Relaxed crystal structures

Pt3GeBi5 (P31m), relaxed in r2SCAN+rVV10:
{"group": "P31m", "cell": {"a": 6.564, "c": 5.958}, "sites": [["Pt", "3c", 0.2609, 0, 0], ["Ge", "1a", 0, 0, 0.3052], ["Bi", "2b", "1/3", "2/3", 0.2157], ["Bi", "3c", 0.6241, 0, 0.7092]]}

Pt2CuAg (R-3m), relaxed in r2SCAN+rVV10:
{"group": "R-3m", "cell": {"a": 2.749, "c": 26.812}, "sites": [["Ag", "3a", 0, 0, 0], ["Cu", "3b", 0, 0, 0.5], ["Pt", "6c", 0, 0, 0.2441]]}

Pt3CuAg2 (P-3m1), relaxed in r2SCAN+rVV10:
{"group": "P-3m1", "cell": {"a": 2.758, "c": 13.669}, "sites": [["Cu", "1a", 0, 0, 0], ["Pt", "2d", "1/3", "2/3", 0.1515], ["Ag", "2d", "1/3", "2/3", 0.674], ["Pt", "1b", 0, 0, 0.5]]}

Pt2AgCd (R-3m), relaxed in r2SCAN+rVV10:
{"group": "R-3m", "cell": {"a": 2.856, "c": 27.64}, "sites": [["Ag", "3a", 0, 0, 0], ["Cd", "3b", 0, 0, 0.5], ["Pt", "6c", 0, 0, 0.2493]]}

Pt4CuAg3 (P2/m), relaxed in r2SCAN+rVV10:
{"group": "P2/m", "cell": {"a": 4.77, "b": 2.766, "c": 9.378, "beta": 100.43}, "sites": [["Cu", "1a", 0, 0, 0], ["Ag", "1e", 0.5, 0.5, 0], ["Ag", "1f", 0, 0.5, 0.5], ["Ag", "1g", 0.5, 0, 0.5], ["Pt", "2m", 0.7476, 0, 0.2458], ["Pt", "2n", 0.238, 0.5, 0.2386]]}

Pt8Cu3Ag5 (R-3m), relaxed in r2SCAN+rVV10:
{"group": "R-3m", "cell": {"a": 5.503, "c": 27.314}, "sites": [["Ag", "3a", 0, 0, 0], ["Cu", "9e", 0.5, 0, 0], ["Ag", "3b", 0, 0, 0.5], ["Ag", "9d", 0.5, 0, 0.5], ["Pt", "6c", 0, 0, 0.256], ["Pt", "18h", 0.4979, 0.5021, 0.2535]]}

Pt8Cu3Ag5 (R-3m), relaxed in r2SCAN+rVV10:
{"group": "R-3m", "cell": {"a": 2.754, "c": 108.979}, "sites": [["Cu", "3a", 0, 0, 0], ["Pt", "6c", 0, 0, 0.3143], ["Ag", "6c", 0, 0, 0.3743], ["Pt", "6c", 0, 0, 0.0628], ["Ag", "6c", 0, 0, 0.2486], ["Pt", "6c", 0, 0, 0.44], ["Cu", "6c", 0, 0, 0.1257], ["Pt", "6c", 0, 0, 0.1886], ["Ag", "3b", 0, 0, 0.5]]}

Pt8Cu3Ag5 (R-3m), relaxed in r2SCAN+rVV10:
{"group": "R-3m", "cell": {"a": 5.557, "c": 26.782}, "sites": [["Pt", "3a", 0, 0, 0], ["Cu", "9e", 0.5, 0, 0], ["Pt", "3b", 0, 0, 0.5], ["Ag", "9d", 0.5, 0, 0.5], ["Ag", "6c", 0, 0, 0.2546], ["Pt", "18h", 0.4976, 0.5024, 0.2536]]}
